Relaxed structures from a DFT study of gaseous BCl(NH2); name: amidochloroboron

They can include metastable forms and fragments. An ion may have rearranged or come apart. Learned potentials proposed many of the starting structures.

The neutral form of BCl(NH2) (1 B, 1 Cl, 2 H and 1 N atoms, doublet), relaxed in ωB97X-D3(BJ):
5
pbc="F F F"
B 0.683 -0.519 0.269
Cl 0.027 -2.143 0.328
N -0.046 0.594 -0.102
H -1.019 0.551 -0.368
H 0.354 1.517 -0.128

The cation of BCl(NH2) (1 B, 1 Cl, 2 H and 1 N atoms, charge +1, singlet), relaxed in ωB97X-D3(BJ):
5
pbc="F F F"
B 0.179 -0.653 0.149
Cl 0.593 -2.182 0.501
N -0.162 0.598 -0.138
H -0.963 0.833 -0.719
H 0.353 1.404 0.206

The anion of BCl(NH2) (1 B, 1 Cl, 2 H and 1 N atoms, charge -1, singlet), relaxed in ωB97X-D3(BJ):
5
pbc="F F F"
B 0.889 -0.45 0.342
Cl -0.224 -2.07 0.26
N -0.006 0.574 -0.093
H -0.973 0.422 -0.354
H 0.314 1.524 -0.155
